Relaxed surfaces of InGa3As4 (I-42m)

Miller indices refer to the conventional cell with roughly a = 5.8 Å, c = 11.5 Å. A slab's termination, or an adsorbate's site, needn't be the most stable one. Unless it was free, the lattice is the bulk crystal's, which may come from another functional.

A (110) slab (12 As, 9 Ga and 3 In atoms), relaxed in r2SCAN+rVV10 with the first 8 atoms held:
24
Lattice="7.0419 0 0 -2.3355 6.6434 0 0 0 24.6203" pbc="T T F"
As 3.572 2.459 11.241
Ga 3.521 0 11.344
Ga -1.168 3.322 11.344
As -1.117 5.78 11.447
Ga 0 0 13.38
As -0.101 2.44 13.38
In 2.353 3.322 13.38
As 2.371 5.93 13.38
As -1.207 5.844 6.91
As 3.428 2.56 7.102
Ga 3.193 0.2 7.72
Ga 5.576 3.565 7.72
Ga 2.395 3.292 9.225
In -2.287 6.609 9.217
As 0.049 2.578 9.336
As 2.29 5.742 9.336
As -1.087 5.759 15.303
As 3.593 2.443 15.533
Ga -1.129 3.298 15.472
Ga 1.221 6.614 15.472
In 6.729 0.222 17.045
Ga 2.029 3.551 16.989
As -0.125 2.73 17.654
As 2.089 5.856 17.654

A (102) slab (24 As, 18 Ga and 6 In atoms), relaxed in r2SCAN+rVV10:
48
Lattice="5.7569 0 0 0 16.2678 0 0 0 24.6906" pbc="T T F"
As 1.55 8.146 6.896
As 1.238 4.203 7.014
As 1.313 16.114 7.032
As 1.352 12.165 7.096
In 2.555 2.046 7.654
Ga 2.565 6.106 7.723
Ga 2.571 10.175 7.723
Ga 2.563 14.167 7.753
In 0.121 8.132 9.13
Ga 0.125 4.047 9.216
Ga 0.096 12.183 9.219
As 4.48 14.224 9.229
Ga 0.11 16.25 9.177
As 4.373 5.997 9.341
As 4.348 10.245 9.344
As 4.495 2.01 9.386
As 1.613 4.06 11.207
As 1.432 0.076 11.273
As 1.573 8.105 11.345
As 1.452 12.084 11.299
Ga 2.976 2.003 11.358
Ga 2.973 6.097 11.371
Ga 2.963 10.135 11.396
In 2.961 14.222 11.381
In 0.083 4.037 13.31
Ga 0.085 8.124 13.294
As 4.451 10.154 13.345
Ga 0.095 12.162 13.32
Ga 0.097 16.256 13.333
As 4.311 1.915 13.418
As 4.331 6.175 13.392
As 4.491 14.199 13.484
As 1.469 8.015 15.346
As 1.494 12.262 15.349
As 1.617 16.249 15.304
Ga 2.989 2.009 15.514
As 1.602 4.035 15.461
Ga 2.974 6.076 15.472
Ga 3.003 14.212 15.475
In 2.999 10.127 15.561
Ga 5.442 4.093 16.938
Ga 5.449 8.084 16.968
Ga 5.443 12.153 16.968
In 5.433 16.213 17.036
As 4.231 6.094 17.595
As 4.191 2.145 17.659
As 4.117 14.056 17.676
As 4.428 10.113 17.794

A (001) slab (12 As, 9 Ga and 3 In atoms), relaxed in r2SCAN+rVV10:
24
Lattice="5.7569 0 0 0 5.7569 0 0 0 31.5783" pbc="T T F"
Ga 0 2.878 8.345
As 4.23 1.172 8.427
As 1.527 4.585 8.427
Ga 0 0 10.035
In 2.878 2.878 10.017
As 1.369 1.367 11.539
As 4.388 4.39 11.539
Ga 2.878 0 12.919
Ga 0 2.878 12.915
As 4.246 1.512 14.297
As 1.51 4.245 14.297
In 0 0 15.789
Ga 2.878 2.878 15.789
As 1.51 1.512 17.281
As 4.246 4.245 17.281
Ga 2.878 0 18.659
Ga 0 2.878 18.663
As 4.388 1.367 20.039
As 1.369 4.39 20.039
Ga 0 0 21.544
In 2.878 2.878 21.562
As 1.527 1.172 23.152
Ga 0 2.878 23.234
As 4.23 4.585 23.152

A (211) slab (20 As, 15 Ga and 5 In atoms), relaxed in r2SCAN+rVV10 with the first 14 atoms held:
40
Lattice="7.0419 0 0 -0.0177 10.7645 0 0 0 26.5433" pbc="T T F"
As 5.907 3.143 11.169
Ga 7.024 9.225 11.567
As 4.689 9.885 11.836
Ga 5.856 5.38 12.195
As 3.554 6.14 12.617
In 4.689 1.536 12.823
As 2.234 2.352 13.156
Ga 3.503 8.455 13.451
As 1.201 9.293 13.681
Ga 2.335 4.611 14.079
As 0 5.271 14.349
Ga 1.168 0.766 14.707
As 5.907 1.526 15.129
In 7.024 7.686 15.335
As 5.673 4.674 7.348
As 4.354 0.789 7.882
Ga 0.578 3.387 7.881
In 6.909 0.841 8.091
As 3.457 7.837 8.38
Ga 5.471 6.608 8.77
Ga 4.65 3.009 8.938
As 2.382 3.796 9.447
Ga 3.641 9.963 9.597
As 1.269 10.692 10.103
In 2.418 6.289 10.219
As 6.961 6.961 10.677
Ga 1.174 2.263 10.96
As 4.597 8.583 15.564
Ga 5.909 3.826 16.017
As 3.618 4.741 16.248
Ga 4.737 10.722 16.684
As 2.34 0.719 16.935
Ga 3.763 7.04 17.201
In 1.93 3.256 17.551
As 1.42 7.626 17.606
Ga 0.781 9.898 17.977
As 6.628 3.88 18.42
Ga 6.719 6.292 18.536
As 5.634 10.091 18.93
As 4.929 7.704 19.297
